Relaxed structures: Ni(001) on ZnTiO3(10−14) (ilmenite structure)

The metal film is strained to fit the substrate, and the learned potential PET-MAD placed it. DFT then relaxed the substrate's upper half and the film's two nearest planes, with the rest of the film rigid.

The interface (24 Ni, 24 O, 8 Ti and 8 Zn atoms), relaxed in r2SCAN+rVV10:
64
Lattice="-2.8452 4.1839 0 -6.1524 -4.1839 0 0 0 27.9212" pbc="T T F"
O -6.802 -0.407 5.5
O -4.356 -2.062 6.19
O -3.359 2.969 6.198
Ti -8.301 0.171 6.454
Zn -5.315 2.352 6.655
Ti -5.7 -1.007 6.8
O -6.77 -2.7 7.012
Zn -2.583 1.361 7.048
O -4.623 0.599 7.207
O -7.396 -0.216 7.992
O -2.479 -0.523 8.17
O -5.168 -1.37 8.869
O -3.055 1.973 8.982
Ti -4.18 0.177 9.166
Zn -7.227 -1.888 9.307
Zn -7.356 1.056 9.562
Ti -4.332 3.15 9.673
O -5.409 1.385 9.889
O -0.46 0.512 9.955
O -3.132 -0.254 10.688
O -7.256 -0.668 10.923
O -3.76 2.727 11.612
O -4.986 -2.337 11.656
Ti -6.034 -4.102 11.938
Zn -3.033 -2.038 11.943
Zn -3.071 0.982 12.274
Ti -6.269 -1.225 12.418
O -1.143 1.266 12.602
O -5.251 0.39 12.681
O -2.994 -0.783 13.522
O -7.9 -0.376 13.48
O -5.67 -1.596 14.335
O -3.571 1.755 14.367
Ti -4.664 -0.017 14.513
Ti -1.99 -1.211 15.014
Zn -1.721 2.255 15.031
Zn -5.096 -3.357 15.169
O -1.073 0.376 15.418
O -5.835 1.137 15.395
O -3.653 -0.62 15.994
Ni -6.726 -2.964 17.203
Ni -4.774 -1.525 17.315
Ni -8.149 -0.876 17.328
Ni -6.209 0.597 17.254
Ni -2.612 -0.118 17.468
Ni -4.042 1.984 17.496
Ni -5.024 -3.261 19.005
Ni -2.989 -1.894 19.038
Ni -6.447 -1.178 18.989
Ni -0.883 -0.484 19.044
Ni -4.43 0.208 19.043
Ni -2.291 1.613 19.048
Ni -6.755 -2.924 20.737
Ni -4.705 -1.53 20.737
Ni -8.178 -0.832 20.737
Ni -2.654 -0.135 20.737
Ni -6.127 0.562 20.737
Ni -4.076 1.957 20.737
Ni -5.019 -3.273 22.47
Ni -2.968 -1.878 22.47
Ni -6.441 -1.181 22.47
Ni -0.917 -0.484 22.47
Ni -4.391 0.214 22.47
Ni -2.34 1.608 22.47

The substrate's slab alone (24 O, 8 Ti and 8 Zn atoms), relaxed in r2SCAN+rVV10:
40
Lattice="-2.8452 4.1839 0 -6.1524 -4.1839 0 0 0 27.9212" pbc="T T F"
O -6.802 -0.407 5.5
O -4.356 -2.062 6.19
O -3.359 2.969 6.198
Ti -8.301 0.171 6.454
Zn -5.315 2.352 6.655
Ti -5.7 -1.007 6.8
O -6.77 -2.7 7.012
Zn -2.583 1.361 7.048
O -4.623 0.599 7.207
O -7.396 -0.216 7.992
O -2.479 -0.523 8.17
O -5.168 -1.37 8.869
O -3.055 1.973 8.982
Ti -4.18 0.177 9.166
Zn -7.227 -1.888 9.307
Zn -7.356 1.056 9.562
Ti -4.332 3.15 9.673
O -5.409 1.385 9.889
O -0.46 0.512 9.955
O -3.132 -0.254 10.688
O -7.241 -0.642 10.913
O -3.769 2.737 11.619
O -4.98 -2.309 11.696
Ti -6.052 -4.082 11.91
Zn -3.03 -1.988 12.02
Zn -3.158 0.951 12.266
Ti -6.201 -1.104 12.426
O -1.18 1.284 12.594
O -5.212 0.445 12.718
O -7.912 -0.406 13.418
O -2.987 -0.712 13.589
O -5.763 -1.526 14.378
Zn -1.652 1.895 14.531
O -3.616 1.774 14.579
Ti -4.685 0.082 14.785
Zn -5.073 -3.28 14.933
Ti -2.085 -1.097 15.129
O -0.875 0.29 15.386
O -6.032 1.133 15.395
O -3.583 -0.521 16.084

The strained film alone (24 Ni atoms), relaxed in r2SCAN+rVV10:
24
Lattice="-2.8452 4.1839 0 -6.1524 -4.1839 0 0 0 27.9212" pbc="T T F"
Ni -6.055 -2.337 18.416
Ni -4.004 -0.942 18.416
Ni -7.478 -0.245 18.416
Ni -1.953 0.452 18.416
Ni -5.427 1.15 18.416
Ni -3.376 2.544 18.416
Ni -4.318 -2.686 20.038
Ni -2.268 -1.291 20.038
Ni -5.741 -0.594 20.038
Ni -0.217 0.104 20.038
Ni -3.69 0.801 20.038
Ni -1.639 2.196 20.038
Ni -6.057 -2.338 21.761
Ni -4.006 -0.944 21.761
Ni -7.479 -0.246 21.761
Ni -1.955 0.451 21.761
Ni -5.428 1.148 21.761
Ni -3.377 2.543 21.761
Ni -4.32 -2.687 23.494
Ni -2.269 -1.292 23.494
Ni -5.742 -0.595 23.494
Ni -0.218 0.102 23.494
Ni -3.692 0.8 23.494
Ni -1.641 2.194 23.494
